Relaxed structures: Pmmn CuTe(001) on C2/m BiS2(10-1)

4 cells of CuTe(001) on 1 of BiS2(10-1), with [010] along [010]; the film is strained by +1.0% and −0.5% in the plane and −0.4% along its normal. The learned potential PET-MAD placed the film on the substrate, for up to three pairs of terminations. DFT then relaxed up to 6 Å on each side of the interface, with the rest of the substrate held and the rest of the film rigid, and the same atoms of each slab alone.

The interface (16 Bi, 16 Cu, 32 S and 16 Te atoms), relaxed in r2SCAN+rVV10:
80
Lattice="4.0233 0 0 0 12.7182 0 0 0 48" pbc="T T F"
S 4.004 5.043 6.684
Bi 0.012 1.277 6.862
S 4.008 11.675 7.435
S 4.017 8.27 8.048
Bi 1.976 6.071 8.065
S 2.025 1.565 8.665
S 2.011 3.389 9.576
S 0.005 9.079 9.954
Bi 2.012 11.151 10.023
S 0.001 5.838 10.617
S 0 0.152 11.09
Bi 4.022 3.402 11.616
Bi 2.012 7.021 12.186
S 2.012 10.306 12.578
S 2.012 4.579 13.126
Bi 0 11.963 13.546
S 2.012 1.344 13.678
S 0 7.094 14.203
S 0 8.923 15.133
S 2.012 1.956 15.658
Bi 0 4.054 15.79
S 2.012 11.439 16.21
S 2.012 5.711 16.759
Bi 2.012 8.997 17.15
Bi 0 12.555 17.85
S 0 3.122 18.242
S 0 10.113 18.79
Bi 2.012 4.78 19.21
S 0 6.878 19.342
S 2.012 12.629 19.867
S 2.012 1.739 20.797
S 0 7.49 21.322
Bi 2.012 9.588 21.454
S 0 4.255 21.874
S 0 11.246 22.423
Bi 0 1.813 22.814
Bi 2.04 5.484 23.341
S 2.015 8.69 23.922
S 2.006 3.022 24.36
Bi 3.996 10.371 25.015
S 2.029 12.476 25.082
S 0.009 5.475 25.368
S 3.957 7.297 26.3
Bi 3.788 2.714 26.779
S 1.968 0.55 27.001
S 2.014 9.889 27.524
S 1.896 3.882 28.111
Bi 1.946 7.533 28.14
Te 3.955 11.508 30.472
Te 3.954 1.849 30.586
Te 3.945 5.065 30.681
Te 3.961 8.372 30.741
Cu 1.944 11.548 32.113
Cu 1.942 1.829 32.206
Cu 1.937 5.051 32.304
Cu 1.946 8.399 32.355
Cu 3.954 0.253 32.784
Cu 3.951 3.424 32.779
Cu 3.954 6.654 32.79
Cu 3.956 10.176 32.829
Te 1.942 0.334 34.423
Te 1.939 3.432 34.402
Te 1.943 6.729 34.401
Te 1.945 9.94 34.438
Te 3.954 1.935 37.568
Te 3.954 5.115 37.568
Te 3.954 8.295 37.568
Te 3.954 11.474 37.568
Cu 1.947 1.945 39.204
Cu 1.947 5.125 39.204
Cu 1.947 8.305 39.204
Cu 1.947 11.484 39.204
Cu 3.952 0.348 39.746
Cu 3.952 3.527 39.746
Cu 3.952 6.707 39.746
Cu 3.952 9.886 39.746
Te 1.937 0.344 41.389
Te 1.937 3.523 41.389
Te 1.937 6.703 41.389
Te 1.937 9.883 41.389

The strained slab of Pmmn CuTe(001) alone (16 Cu and 16 Te atoms), relaxed in r2SCAN+rVV10:
32
Lattice="4.0233 0 0 0 12.7182 0 0 0 24" pbc="T T F"
Te 3.949 1.919 6.646
Te 3.949 5.099 6.646
Te 3.949 8.278 6.646
Te 3.949 11.458 6.646
Cu 1.938 1.919 8.275
Cu 1.938 5.098 8.275
Cu 1.938 8.278 8.275
Cu 1.938 11.457 8.275
Cu 3.949 0.329 8.811
Cu 3.949 3.509 8.811
Cu 3.949 6.688 8.811
Cu 3.949 9.868 8.811
Te 1.938 0.33 10.433
Te 1.938 3.509 10.433
Te 1.938 6.689 10.433
Te 1.938 9.868 10.433
Te 3.95 1.917 13.524
Te 3.95 5.096 13.524
Te 3.95 8.276 13.524
Te 3.95 11.456 13.524
Cu 1.943 1.927 15.16
Cu 1.943 5.106 15.16
Cu 1.943 8.286 15.16
Cu 1.943 11.466 15.16
Cu 3.949 0.329 15.703
Cu 3.949 3.509 15.703
Cu 3.949 6.688 15.703
Cu 3.949 9.868 15.703
Te 1.933 0.325 17.346
Te 1.933 3.505 17.346
Te 1.933 6.684 17.346
Te 1.933 9.864 17.346
